Relaxed structures from a DFT study of H2O adsorbed on bare monoclinic ZrO2(-111)

They can include metastable forms and reference structures, such as a clean host or a free molecule. Learned potentials proposed many of the starting structures, and made any amorphous part.

A slab (H2O73Zr36), relaxed in r2SCAN+rVV10 with the first 36 atoms held:
111
Lattice="11.9703 0 0 -4.9808 11.1149 0 0 0 26" pbc="T T F"
O 8.003 3.232 5
O 2.352 6.937 5
O -3.298 10.642 5
O 10.682 0.442 5.446
O 5.032 4.147 5.446
O -0.619 7.852 5.446
O 4.436 0.532 5.537
O -1.214 4.237 5.537
O 5.106 7.942 5.537
O 8.232 0.659 5.926
Zr 9.528 2.347 5.899
O 2.582 4.364 5.926
Zr 3.877 6.052 5.899
O -3.069 8.069 5.926
Zr -1.773 9.757 5.899
O 1.8 2.027 6.142
O 8.12 5.732 6.142
O 2.47 9.437 6.142
Zr 3.832 2.599 6.155
Zr -1.819 6.304 6.155
Zr 4.501 10.009 6.155
Zr 6.307 0.128 6.431
Zr 0.589 0.353 6.428
Zr 0.657 3.833 6.431
Zr 6.909 4.058 6.428
Zr 6.976 7.538 6.431
Zr 1.258 7.763 6.428
O 5.876 2.143 6.948
O 0.226 5.848 6.948
O 6.546 9.553 6.948
O -0.562 2.257 7.149
O 5.758 5.962 7.149
O 0.108 9.667 7.149
O 8.593 3.098 7.498
O 2.943 6.803 7.498
O -2.708 10.508 7.498
O 3.769 2.947 8.139
O -1.884 6.644 8.134
O 4.439 10.346 8.144
O 6.693 0.205 8.515
O 1.038 3.908 8.512
O 7.356 7.626 8.508
O 0.245 0.302 8.734
O 6.563 4.004 8.736
O 0.913 7.713 8.732
Zr 5.539 2.067 9.047
Zr -0.101 5.772 9.056
Zr 6.206 9.472 9.052
O 4.258 0.471 9.229
O 4.921 7.88 9.242
Zr -0.281 2.279 9.291
O -1.387 4.173 9.264
Zr 6.048 5.992 9.287
Zr 0.392 9.692 9.292
Zr 8.615 3.599 9.513
Zr 2.958 7.291 9.533
Zr -2.683 11.015 9.509
O 9.722 1.712 9.563
O 4.096 5.423 9.594
O -1.574 9.146 9.574
Zr 8.448 0.116 9.765
Zr 2.795 3.845 9.763
Zr -2.853 7.542 9.75
O 1.781 1.893 10.088
O 8.106 5.591 10.068
O 2.449 9.282 10.092
O 7.295 1.97 10.301
O 1.652 5.681 10.289
O -4.005 9.392 10.302
O -1.079 6.728 10.626
O 4.572 2.955 10.658
O 5.254 10.38 10.675
O -0.309 2.619 11.338
O 6.074 6.479 11.312
O 0.391 10.134 11.331
O 8.901 3.623 11.653
O 3.218 7.309 11.699
O -2.416 11.06 11.659
O 8.107 0.028 11.865
O 2.46 3.743 11.86
O -3.182 7.452 11.858
Zr 1.448 1.808 12.355
Zr 7.681 2.042 12.382
Zr 7.75 5.537 12.385
Zr 2.093 9.211 12.397
Zr -3.616 9.474 12.387
O -0.001 5.176 12.542
Zr 2.018 5.734 12.471
Zr 4.527 3.288 12.636
Zr -1.149 6.97 12.619
O 6.562 3.849 12.689
Zr 5.181 10.695 12.662
O 0.242 0.166 12.788
O 0.88 7.523 12.781
O 6.423 8.935 12.846
O 5.755 1.51 12.862
Zr -1.226 3.541 12.864
Zr 5.135 7.234 12.9
Zr -0.522 10.934 12.922
O 4.019 5.325 13.233
O 9.547 1.646 13.288
O -1.76 9.084 13.278
O 3.304 1.75 13.374
O -2.345 5.439 13.38
O 3.981 9.147 13.363
O 0.398 2.8 13.826
O 6.677 6.38 13.81
O 1.009 10.069 13.819
H 1.155 3.991 14.374
O 1.67 4.879 14.539
H 2.491 4.671 14.995

A slab (H2O73Zr36), relaxed in r2SCAN+rVV10 with the first 36 atoms held:
111
Lattice="11.9703 0 0 -4.9808 11.1149 0 0 0 26" pbc="T T F"
O 8.003 3.232 5
O 2.352 6.937 5
O -3.298 10.642 5
O 10.682 0.442 5.446
O 5.032 4.147 5.446
O -0.619 7.852 5.446
O 4.436 0.532 5.537
O -1.214 4.237 5.537
O 5.106 7.942 5.537
O 8.232 0.659 5.926
Zr 9.528 2.347 5.899
O 2.582 4.364 5.926
Zr 3.877 6.052 5.899
O -3.069 8.069 5.926
Zr -1.773 9.757 5.899
O 1.8 2.027 6.142
O 8.12 5.732 6.142
O 2.47 9.437 6.142
Zr 3.832 2.599 6.155
Zr -1.819 6.304 6.155
Zr 4.501 10.009 6.155
Zr 6.307 0.128 6.431
Zr 0.589 0.353 6.428
Zr 0.657 3.833 6.431
Zr 6.909 4.058 6.428
Zr 6.976 7.538 6.431
Zr 1.258 7.763 6.428
O 5.876 2.143 6.948
O 0.226 5.848 6.948
O 6.546 9.553 6.948
O -0.562 2.257 7.149
O 5.758 5.962 7.149
O 0.108 9.667 7.149
O 8.593 3.098 7.498
O 2.943 6.803 7.498
O -2.708 10.508 7.498
O 3.763 2.97 8.148
O -1.877 6.654 8.137
O 4.457 10.386 8.131
O 6.691 0.216 8.508
O 1.06 3.919 8.522
O 7.36 7.621 8.506
O 0.261 0.325 8.748
O 6.56 4.014 8.735
O 0.906 7.701 8.749
Zr 6.211 9.48 9.043
Zr 5.525 2.078 9.058
Zr -0.098 5.761 9.052
O 4.246 0.46 9.181
O -1.403 4.178 9.177
O 4.916 7.893 9.19
Zr -0.265 2.311 9.294
Zr 6.037 6 9.293
Zr 0.39 9.698 9.279
Zr 8.616 3.619 9.511
Zr 2.964 7.31 9.514
Zr -2.677 11.023 9.519
O 9.759 1.73 9.627
O 4.088 5.435 9.601
O -1.566 9.119 9.598
Zr 8.45 0.138 9.731
Zr -2.857 7.527 9.744
Zr 2.845 3.828 9.832
O 2.458 9.312 10.042
O 1.79 1.916 10.146
O 8.073 5.599 10.086
O 7.309 1.989 10.281
O 1.64 5.664 10.33
O -4.019 9.377 10.286
O 4.553 2.894 10.667
O -1.125 6.607 10.67
O 5.236 10.349 10.663
O -0.219 2.898 11.312
O 6.022 6.52 11.32
O 0.423 10.202 11.295
O 8.92 3.643 11.645
O 3.258 7.371 11.637
O -2.386 10.987 11.615
O 8.122 0.069 11.832
O -3.218 7.469 11.859
O 2.624 3.859 12.044
Zr 2.118 9.265 12.34
Zr 1.439 1.866 12.398
Zr 7.715 2.067 12.351
Zr 7.685 5.553 12.386
Zr 1.947 5.857 12.421
Zr -3.624 9.485 12.352
O 0.823 7.618 12.528
O 0.233 0.215 12.6
O 6.551 3.825 12.647
Zr -1.201 7.009 12.642
Zr 5.184 10.773 12.63
Zr 4.595 3.056 12.805
O 5.808 1.415 12.877
Zr -1.2 3.58 12.905
Zr 5.117 7.401 12.914
O 6.44 9.022 12.948
Zr -0.542 10.841 12.916
O 0.073 5.29 12.959
O 9.577 1.681 13.259
O -1.768 9.049 13.289
O 3.984 9.247 13.338
O 3.294 1.535 13.367
O -2.394 5.458 13.355
O 0.335 2.687 13.809
O 3.563 6.106 13.779
O 6.573 6.378 13.797
O 1.014 9.993 13.803
H 3.863 5.329 14.351
O 4.35 3.878 14.664
H 3.803 3.441 15.32

A slab (H2O73Zr36), relaxed in r2SCAN+rVV10 with the first 36 atoms held:
111
Lattice="11.9703 0 0 -4.9808 11.1149 0 0 0 26" pbc="T T F"
O 8.003 3.232 5
O 2.352 6.937 5
O -3.298 10.642 5
O 10.682 0.442 5.446
O 5.032 4.147 5.446
O -0.619 7.852 5.446
O 4.436 0.532 5.537
O -1.214 4.237 5.537
O 5.106 7.942 5.537
O 8.232 0.659 5.926
Zr 9.528 2.347 5.899
O 2.582 4.364 5.926
Zr 3.877 6.052 5.899
O -3.069 8.069 5.926
Zr -1.773 9.757 5.899
O 1.8 2.027 6.142
O 8.12 5.732 6.142
O 2.47 9.437 6.142
Zr 3.832 2.599 6.155
Zr -1.819 6.304 6.155
Zr 4.501 10.009 6.155
Zr 6.307 0.128 6.431
Zr 0.589 0.353 6.428
Zr 0.657 3.833 6.431
Zr 6.909 4.058 6.428
Zr 6.976 7.538 6.431
Zr 1.258 7.763 6.428
O 5.876 2.143 6.948
O 0.226 5.848 6.948
O 6.546 9.553 6.948
O -0.562 2.257 7.149
O 5.758 5.962 7.149
O 0.108 9.667 7.149
O 8.593 3.098 7.498
O 2.943 6.803 7.498
O -2.708 10.508 7.498
O 3.763 2.974 8.149
O -1.879 6.657 8.137
O 4.46 10.387 8.13
O 6.691 0.214 8.506
O 1.062 3.918 8.522
O 7.361 7.621 8.507
O 6.562 4.016 8.732
O 0.904 7.701 8.749
O 0.265 0.327 8.75
Zr 6.213 9.479 9.043
Zr 5.527 2.081 9.056
Zr -0.099 5.761 9.052
O 4.246 0.463 9.178
O -1.401 4.177 9.17
O 4.913 7.896 9.181
Zr -0.261 2.312 9.296
Zr 6.034 6.002 9.292
Zr 0.39 9.7 9.281
Zr 8.619 3.618 9.509
Zr 2.962 7.311 9.512
Zr -2.675 11.026 9.522
O 9.764 1.728 9.627
O 4.088 5.439 9.604
O -1.566 9.121 9.604
Zr 8.453 0.136 9.726
Zr -2.857 7.53 9.744
Zr 2.847 3.829 9.836
O 2.454 9.311 10.04
O 8.068 5.599 10.09
O 1.796 1.92 10.152
O 7.316 1.984 10.269
O 1.638 5.663 10.328
O -4.018 9.38 10.288
O 4.562 2.905 10.664
O -1.137 6.601 10.67
O 5.238 10.345 10.665
O -0.209 2.906 11.312
O 6.025 6.547 11.316
O 0.422 10.219 11.295
O 8.943 3.64 11.634
O 3.26 7.37 11.633
O -2.387 10.993 11.623
O 8.122 0.062 11.825
O -3.226 7.47 11.861
O 2.634 3.875 12.065
Zr 7.719 2.06 12.336
Zr 2.111 9.268 12.338
Zr 1.435 1.867 12.408
Zr 7.68 5.543 12.365
Zr 1.923 5.867 12.423
Zr -3.627 9.486 12.355
O 0.805 7.627 12.496
O 0.231 0.209 12.605
O 6.572 3.814 12.556
Zr -1.216 7.013 12.642
Zr 5.182 10.77 12.632
Zr 4.592 3.055 12.798
O 5.818 1.415 12.887
Zr -1.206 3.581 12.902
Zr 5.094 7.401 12.909
Zr -0.541 10.851 12.923
O 0.055 5.298 12.968
O 6.438 9.001 12.959
O 9.578 1.675 13.252
O -1.773 9.05 13.288
O 3.978 9.249 13.335
O 3.292 1.552 13.378
O -2.417 5.46 13.356
O 0.324 2.683 13.808
O 3.469 6.182 13.823
O 6.502 6.294 13.803
O 1.008 9.986 13.802
H 3.808 5.391 14.341
O 4.676 4.071 14.549
H 5.481 4.593 14.694

A slab (H2O73Zr36), relaxed in r2SCAN+rVV10 with the first 36 atoms held:
111
Lattice="11.9703 0 0 -4.9808 11.1149 0 0 0 26" pbc="T T F"
O 8.003 3.232 5
O 2.352 6.937 5
O -3.298 10.642 5
O 10.682 0.442 5.446
O 5.032 4.147 5.446
O -0.619 7.852 5.446
O 4.436 0.532 5.537
O -1.214 4.237 5.537
O 5.106 7.942 5.537
O 8.232 0.659 5.926
Zr 9.528 2.347 5.899
O 2.582 4.364 5.926
Zr 3.877 6.052 5.899
O -3.069 8.069 5.926
Zr -1.773 9.757 5.899
O 1.8 2.027 6.142
O 8.12 5.732 6.142
O 2.47 9.437 6.142
Zr 3.832 2.599 6.155
Zr -1.819 6.304 6.155
Zr 4.501 10.009 6.155
Zr 6.307 0.128 6.431
Zr 0.589 0.353 6.428
Zr 0.657 3.833 6.431
Zr 6.909 4.058 6.428
Zr 6.976 7.538 6.431
Zr 1.258 7.763 6.428
O 5.876 2.143 6.948
O 0.226 5.848 6.948
O 6.546 9.553 6.948
O -0.562 2.257 7.149
O 5.758 5.962 7.149
O 0.108 9.667 7.149
O 8.593 3.098 7.498
O 2.943 6.803 7.498
O -2.708 10.508 7.498
O 3.769 2.957 8.14
O -1.886 6.647 8.13
O 4.441 10.351 8.145
O 6.696 0.206 8.516
O 1.037 3.894 8.511
O 7.356 7.63 8.506
O 0.25 0.307 8.734
O 6.563 4.006 8.734
O 0.913 7.72 8.733
Zr 5.533 2.073 9.049
Zr -0.089 5.771 9.058
Zr 6.202 9.47 9.052
O 4.256 0.473 9.213
O 4.918 7.883 9.237
Zr -0.284 2.282 9.296
O -1.384 4.171 9.271
Zr 6.051 5.999 9.285
Zr 0.398 9.695 9.292
Zr 8.612 3.601 9.504
Zr 2.951 7.281 9.547
Zr -2.678 11.007 9.493
O 9.721 1.715 9.562
O 4.108 5.426 9.603
O -1.569 9.149 9.578
Zr -2.852 7.542 9.744
Zr 8.449 0.118 9.765
Zr 2.795 3.866 9.771
O 1.789 1.89 10.094
O 8.108 5.592 10.063
O 2.455 9.281 10.098
O 7.295 1.975 10.303
O 1.656 5.677 10.261
O -4.003 9.395 10.299
O -1.088 6.723 10.616
O 4.567 2.951 10.664
O 5.262 10.387 10.678
O 6.098 6.53 11.298
O 0.41 10.174 11.325
O -0.299 2.601 11.36
O 8.922 3.624 11.642
O -2.407 11.068 11.643
O 3.219 7.306 11.723
O 8.119 0.037 11.867
O 2.452 3.739 11.872
O -3.172 7.463 11.856
Zr 1.514 1.772 12.285
Zr 7.68 2.041 12.383
Zr 7.744 5.557 12.379
Zr 2.105 9.205 12.383
Zr -3.61 9.479 12.385
O -0.019 5.152 12.512
Zr 4.534 3.304 12.643
O 6.575 3.858 12.639
Zr 2.017 5.718 12.571
Zr -1.14 6.972 12.605
O 0.854 7.543 12.71
Zr 5.194 10.71 12.662
O 0.263 0.197 12.791
Zr -1.273 3.574 12.823
O 5.775 1.524 12.913
Zr 5.136 7.246 12.888
O 6.438 8.959 12.858
Zr -0.5 10.931 12.933
O 4.098 5.315 13.18
O 9.559 1.669 13.289
O -1.753 9.099 13.269
O 3.307 1.734 13.359
O -2.351 5.433 13.37
O 3.996 9.161 13.353
O 6.687 6.393 13.802
O 1.023 10.058 13.817
O 0.417 2.797 13.893
H 0.922 3.547 14.299
O 1.705 5.154 14.517
H 2.474 5.122 15.092
